Relaxed structures from a DFT study of the reaction SiH4(g) → SiH3* + H* (dissociative adsorption) at the two atoms of one dimer (bare Ge and bare Ge) on clean Ge0.875Sn0.125(001)-2×1, strained to the lattice of Ge (−1.9%)

They can include metastable forms and reference structures, such as a clean host or a free molecule. Learned potentials proposed many of the starting structures, and made any amorphous part.

A slab (Ge99H36SiSn13), relaxed in r2SCAN+rVV10 with the first 64 atoms held:
149
Lattice="16.001 0 0 0 16.001 0 0 0 27.5" pbc="T T F"
H 14.001 0.708 6
H 14.001 3.292 6
H 14.001 4.708 6
H 14.001 7.292 6
H 2 0.843 6.119
H 6 0.843 6.119
H 10.001 0.843 6.119
H 2 3.157 6.119
H 6 3.157 6.119
H 10.001 3.157 6.119
H 2 4.844 6.119
H 6 4.844 6.119
H 10.001 4.844 6.119
H 2 7.157 6.119
H 6 7.157 6.119
H 10.001 7.157 6.119
H 2 8.844 6.119
H 6 8.844 6.119
H 10.001 8.844 6.119
H 14.001 8.844 6.119
H 2 11.157 6.119
H 6 11.157 6.119
H 10.001 11.157 6.119
H 14.001 11.157 6.119
H 2 12.844 6.119
H 6 12.844 6.119
H 10.001 12.844 6.119
H 14.001 12.844 6.119
H 2 15.158 6.119
H 6 15.158 6.119
H 10.001 15.158 6.119
H 14.001 15.158 6.119
Ge 2 2 7.136
Ge 6 2 7.136
Ge 10.001 2 7.136
Sn 14.001 2 7.136
Ge 2 6 7.136
Ge 6 6 7.136
Ge 10.001 6 7.136
Sn 14.001 6 7.136
Ge 2 10.001 7.136
Ge 6 10.001 7.136
Ge 10.001 10.001 7.136
Ge 14.001 10.001 7.136
Ge 2 14.001 7.136
Ge 6 14.001 7.136
Ge 10.001 14.001 7.136
Ge 14.001 14.001 7.136
Ge 0 2 8.596
Sn 4 2 8.596
Ge 8.001 2 8.596
Ge 12.001 2 8.596
Sn 0 6 8.596
Ge 4 6 8.596
Ge 8.001 6 8.596
Ge 12.001 6 8.596
Ge 0 10.001 8.596
Ge 4 10.001 8.596
Ge 8.001 10.001 8.596
Ge 12.001 10.001 8.596
Ge 0 14.001 8.596
Ge 4 14.001 8.596
Ge 8.001 14.001 8.596
Ge 12.001 14.001 8.596
Ge 8.015 0.005 10.027
Ge 12.044 0.003 10.032
Ge 15.941 -0.001 10.004
Ge 7.838 4.007 9.993
Ge 12.039 3.985 10.001
Ge 4.042 7.997 10.016
Ge 12.012 8.005 9.991
Ge 4.018 12.007 9.999
Ge 7.983 12.003 10.006
Ge 12.048 11.996 10.006
Ge 15.972 12 10.021
Ge 15.954 3.899 10.123
Ge 3.954 4.099 10.114
Ge 0.116 8.108 10.078
Sn 8.005 7.99 10.205
Sn 4.086 15.905 10.286
Ge 10.03 11.971 11.345
Ge 2.092 8.043 11.449
Ge 1.995 12.021 11.388
Ge 10.03 15.95 11.379
Ge 13.949 3.866 11.533
Ge 1.94 4.01 11.478
Sn 9.932 3.971 11.505
Ge 14 12.041 11.529
Ge 6 12.085 11.486
Ge 1.843 15.995 11.495
Ge 14.007 15.998 11.54
Ge 5.92 4.031 11.57
Ge 10.186 8.021 11.571
Sn 14.049 8.095 11.603
Ge 5.875 7.936 11.651
Ge 6.222 15.993 11.735
Ge 10.019 13.943 12.731
Ge 2.042 10.052 12.849
Ge 1.94 13.998 12.843
Ge 1.92 1.992 12.859
Ge 1.96 6.03 12.859
Ge 10.141 10.074 12.859
Ge 9.99 1.803 12.953
Ge 5.919 2.05 13.043
Ge 10.087 6.077 13.021
Ge 14.001 14.011 12.98
Ge 13.955 1.947 13.059
Ge 5.882 5.971 13.112
Ge 14.025 10.177 13.145
Ge 6.07 13.963 13.105
Sn 13.976 5.867 13.221
Sn 6.019 10.058 13.17
Ge 11.928 14.134 14.308
Ge 3.864 1.888 14.381
Ge 0.015 2.123 14.443
Ge 0.123 10.171 14.426
Ge 8.189 13.837 14.386
Ge 0.015 13.855 14.415
Ge 3.912 14.071 14.369
Ge 11.917 1.836 14.479
Ge 3.844 6.138 14.468
Ge 12.008 9.937 14.517
Ge 8.301 10.232 14.475
Ge 0.175 5.83 14.589
Ge 3.835 9.889 14.598
Sn 7.948 2.179 14.722
Sn 8.029 5.952 14.671
Ge 11.877 6.125 14.73
Ge 2.985 3.99 15.221
Ge 11.075 12.051 15.245
Ge 0.969 8.018 15.277
Ge 2.923 12.021 15.265
Ge 9.066 15.922 15.299
Ge 0.852 15.982 15.257
Ge 10.987 3.958 15.374
Ge 9.102 8.193 15.521
Ge 0.661 3.924 16.13
Ge 3.318 7.978 16.119
Ge 0.543 12.026 16.082
Ge 8.723 12.08 16.098
Ge 11.49 15.903 16.06
Ge 11.547 8.129 16.24
Sn 3.414 15.974 16.261
Ge 8.731 4.048 16.428
H 6.208 9.417 16.872
H 8.393 8.508 17.404
H 6.439 7.129 17.734
Si 6.919 8.525 17.809
H 6.885 9.044 19.196

A slab (Ge99H36SiSn13), relaxed in r2SCAN+rVV10 with the first 64 atoms held:
149
Lattice="16.001 0 0 0 16.001 0 0 0 27.5" pbc="T T F"
H 14.001 0.708 6
H 14.001 3.292 6
H 14.001 4.708 6
H 14.001 7.292 6
H 2 0.843 6.119
H 6 0.843 6.119
H 10.001 0.843 6.119
H 2 3.157 6.119
H 6 3.157 6.119
H 10.001 3.157 6.119
H 2 4.844 6.119
H 6 4.844 6.119
H 10.001 4.844 6.119
H 2 7.157 6.119
H 6 7.157 6.119
H 10.001 7.157 6.119
H 2 8.844 6.119
H 6 8.844 6.119
H 10.001 8.844 6.119
H 14.001 8.844 6.119
H 2 11.157 6.119
H 6 11.157 6.119
H 10.001 11.157 6.119
H 14.001 11.157 6.119
H 2 12.844 6.119
H 6 12.844 6.119
H 10.001 12.844 6.119
H 14.001 12.844 6.119
H 2 15.158 6.119
H 6 15.158 6.119
H 10.001 15.158 6.119
H 14.001 15.158 6.119
Ge 2 2 7.136
Ge 6 2 7.136
Ge 10.001 2 7.136
Sn 14.001 2 7.136
Ge 2 6 7.136
Ge 6 6 7.136
Ge 10.001 6 7.136
Sn 14.001 6 7.136
Ge 2 10.001 7.136
Ge 6 10.001 7.136
Ge 10.001 10.001 7.136
Ge 14.001 10.001 7.136
Ge 2 14.001 7.136
Ge 6 14.001 7.136
Ge 10.001 14.001 7.136
Ge 14.001 14.001 7.136
Ge 0 2 8.596
Sn 4 2 8.596
Ge 8.001 2 8.596
Ge 12.001 2 8.596
Sn 0 6 8.596
Ge 4 6 8.596
Ge 8.001 6 8.596
Ge 12.001 6 8.596
Ge 0 10.001 8.596
Ge 4 10.001 8.596
Ge 8.001 10.001 8.596
Ge 12.001 10.001 8.596
Ge 0 14.001 8.596
Ge 4 14.001 8.596
Ge 8.001 14.001 8.596
Ge 12.001 14.001 8.596
Ge 8.015 0.004 10.027
Ge 12.046 0.003 10.032
Ge 15.942 0 10.004
Ge 7.837 4.006 9.993
Ge 12.036 3.985 10.002
Ge 4.042 7.997 10.016
Ge 12.012 8.004 9.992
Ge 4.018 12.008 9.999
Ge 7.982 12.002 10.005
Ge 12.049 11.996 10.005
Ge 15.971 12 10.02
Ge 15.953 3.899 10.122
Ge 3.952 4.1 10.114
Ge 0.117 8.109 10.077
Sn 8.004 7.99 10.206
Sn 4.088 15.905 10.285
Ge 10.031 11.969 11.342
Ge 2.093 8.048 11.449
Ge 1.994 12.026 11.387
Ge 10.032 15.946 11.378
Ge 1.844 0 11.494
Ge 13.948 3.864 11.532
Ge 1.938 4.016 11.477
Sn 9.928 3.97 11.509
Ge 13.999 12.039 11.527
Ge 5.999 12.084 11.484
Ge 14.008 15.997 11.539
Ge 5.918 4.031 11.569
Ge 10.186 8.017 11.572
Sn 14.05 8.093 11.602
Ge 5.875 7.935 11.651
Ge 6.223 15.992 11.736
Ge 10.018 13.939 12.73
Ge 1.939 14.004 12.841
Ge 1.921 1.999 12.859
Ge 1.955 6.035 12.857
Ge 2.042 10.058 12.85
Ge 10.145 10.073 12.854
Ge 9.99 1.797 12.954
Ge 5.918 2.049 13.043
Ge 10.077 6.076 13.028
Ge 14 14.01 12.976
Ge 13.956 1.946 13.058
Ge 5.88 5.969 13.112
Ge 14.025 10.175 13.144
Ge 6.069 13.961 13.104
Sn 13.976 5.866 13.22
Sn 6.017 10.058 13.169
Ge 11.928 14.133 14.306
Ge 3.865 1.879 14.383
Ge 0.015 2.122 14.442
Ge 0.122 10.167 14.426
Ge 8.188 13.838 14.383
Ge 0.011 13.852 14.411
Ge 3.909 14.062 14.366
Ge 11.919 1.832 14.477
Ge 3.839 6.129 14.461
Ge 12.01 9.931 14.517
Ge 8.302 10.237 14.465
Ge 0.173 5.827 14.59
Ge 3.837 9.879 14.6
Sn 7.946 2.179 14.723
Sn 8.019 5.953 14.685
Ge 11.876 6.126 14.728
Ge 2.982 3.98 15.222
Ge 11.079 12.049 15.244
Ge 0.967 8.013 15.281
Ge 2.921 12.011 15.259
Ge 9.065 15.924 15.296
Ge 0.847 15.978 15.254
Ge 10.992 3.957 15.372
Ge 9.098 8.198 15.515
Ge 0.657 3.92 16.131
Ge 3.32 7.967 16.117
Ge 0.542 12.024 16.079
Ge 8.724 12.079 16.094
Ge 11.488 15.9 16.058
Ge 11.537 8.125 16.239
Sn 3.41 15.963 16.26
Ge 8.736 4.044 16.429
H 6.209 9.373 16.839
H 8.421 8.536 17.397
Si 6.97 8.631 17.866
H 6.483 7.245 18.027
H 7.005 9.354 19.158

A slab (Ge99H36SiSn13), relaxed in r2SCAN+rVV10 with the first 64 atoms held:
149
Lattice="16.001 0 0 0 16.001 0 0 0 27.5" pbc="T T F"
H 14.001 0.708 6
H 14.001 3.292 6
H 14.001 4.708 6
H 14.001 7.292 6
H 2 0.843 6.119
H 6 0.843 6.119
H 10.001 0.843 6.119
H 2 3.157 6.119
H 6 3.157 6.119
H 10.001 3.157 6.119
H 2 4.844 6.119
H 6 4.844 6.119
H 10.001 4.844 6.119
H 2 7.157 6.119
H 6 7.157 6.119
H 10.001 7.157 6.119
H 2 8.844 6.119
H 6 8.844 6.119
H 10.001 8.844 6.119
H 14.001 8.844 6.119
H 2 11.157 6.119
H 6 11.157 6.119
H 10.001 11.157 6.119
H 14.001 11.157 6.119
H 2 12.844 6.119
H 6 12.844 6.119
H 10.001 12.844 6.119
H 14.001 12.844 6.119
H 2 15.158 6.119
H 6 15.158 6.119
H 10.001 15.158 6.119
H 14.001 15.158 6.119
Ge 2 2 7.136
Ge 6 2 7.136
Ge 10.001 2 7.136
Sn 14.001 2 7.136
Ge 2 6 7.136
Ge 6 6 7.136
Ge 10.001 6 7.136
Sn 14.001 6 7.136
Ge 2 10.001 7.136
Ge 6 10.001 7.136
Ge 10.001 10.001 7.136
Ge 14.001 10.001 7.136
Ge 2 14.001 7.136
Ge 6 14.001 7.136
Ge 10.001 14.001 7.136
Ge 14.001 14.001 7.136
Ge 0 2 8.596
Sn 4 2 8.596
Ge 8.001 2 8.596
Ge 12.001 2 8.596
Sn 0 6 8.596
Ge 4 6 8.596
Ge 8.001 6 8.596
Ge 12.001 6 8.596
Ge 0 10.001 8.596
Ge 4 10.001 8.596
Ge 8.001 10.001 8.596
Ge 12.001 10.001 8.596
Ge 0 14.001 8.596
Ge 4 14.001 8.596
Ge 8.001 14.001 8.596
Ge 12.001 14.001 8.596
Ge 8.016 0.005 10.025
Ge 12.045 0.003 10.033
Ge 15.94 -0.001 10.004
Ge 7.839 4.006 9.991
Ge 12.041 3.986 10.002
Ge 4.044 7.997 10.014
Ge 12.013 8.005 9.995
Ge 4.017 12.008 9.997
Ge 7.984 12.003 10.004
Ge 12.05 11.996 10.008
Ge 15.971 12 10.021
Ge 15.954 3.9 10.123
Ge 3.954 4.099 10.113
Ge 0.116 8.108 10.078
Sn 8.01 7.99 10.205
Sn 4.086 15.905 10.284
Ge 10.03 11.969 11.343
Ge 2.094 8.043 11.447
Ge 1.994 12.022 11.386
Ge 10.03 15.951 11.377
Ge 13.951 3.868 11.537
Ge 1.94 4.008 11.476
Sn 9.932 3.974 11.503
Ge 14 12.038 11.534
Ge 6 12.089 11.479
Ge 1.842 15.995 11.493
Ge 14.008 15.997 11.54
Ge 5.921 4.029 11.565
Ge 5.879 7.934 11.647
Ge 10.187 8.022 11.578
Sn 14.05 8.095 11.607
Ge 6.222 15.994 11.731
Ge 10.018 13.943 12.726
Ge 2.046 10.052 12.846
Ge 1.939 13.999 12.841
Ge 1.919 1.991 12.858
Ge 1.958 6.029 12.855
Ge 10.138 10.078 12.864
Ge 9.988 1.805 12.95
Ge 5.919 2.049 13.039
Ge 10.078 6.075 13.027
Ge 14.002 14.011 12.982
Ge 13.955 1.946 13.059
Ge 5.883 5.968 13.104
Ge 6.069 13.965 13.098
Sn 13.981 5.87 13.229
Sn 6.018 10.061 13.156
Ge 14.028 10.174 13.154
Ge 11.925 14.132 14.305
Ge 3.866 1.886 14.376
Ge 0.015 2.125 14.444
Ge 0.133 10.168 14.431
Ge 8.185 13.839 14.377
Ge 0.017 13.856 14.416
Ge 3.914 14.072 14.363
Ge 11.915 1.834 14.475
Ge 3.847 6.135 14.456
Ge 12.007 9.938 14.526
Ge 8.287 10.241 14.474
Ge 0.183 5.839 14.596
Ge 3.845 9.891 14.591
Sn 7.945 2.176 14.72
Sn 8.016 5.941 14.679
Ge 11.874 6.123 14.73
Ge 2.991 3.989 15.215
Ge 11.069 12.052 15.249
Ge 0.997 8.021 15.29
Ge 2.935 12.021 15.259
Ge 9.064 15.921 15.294
Ge 0.853 15.984 15.257
Ge 10.989 3.956 15.377
Ge 9.074 8.191 15.505
Ge 0.67 3.926 16.129
Ge 3.358 7.977 16.118
Ge 0.561 12.027 16.081
Ge 8.713 12.088 16.095
Ge 11.484 15.901 16.057
Ge 11.514 8.123 16.23
Sn 3.417 15.973 16.257
Ge 8.731 4.039 16.431
H 8.131 8.578 17.224
Si 8.597 8.612 18.676
H 9.606 9.68 18.811
H 9.149 7.277 18.984
H 7.376 8.896 19.463
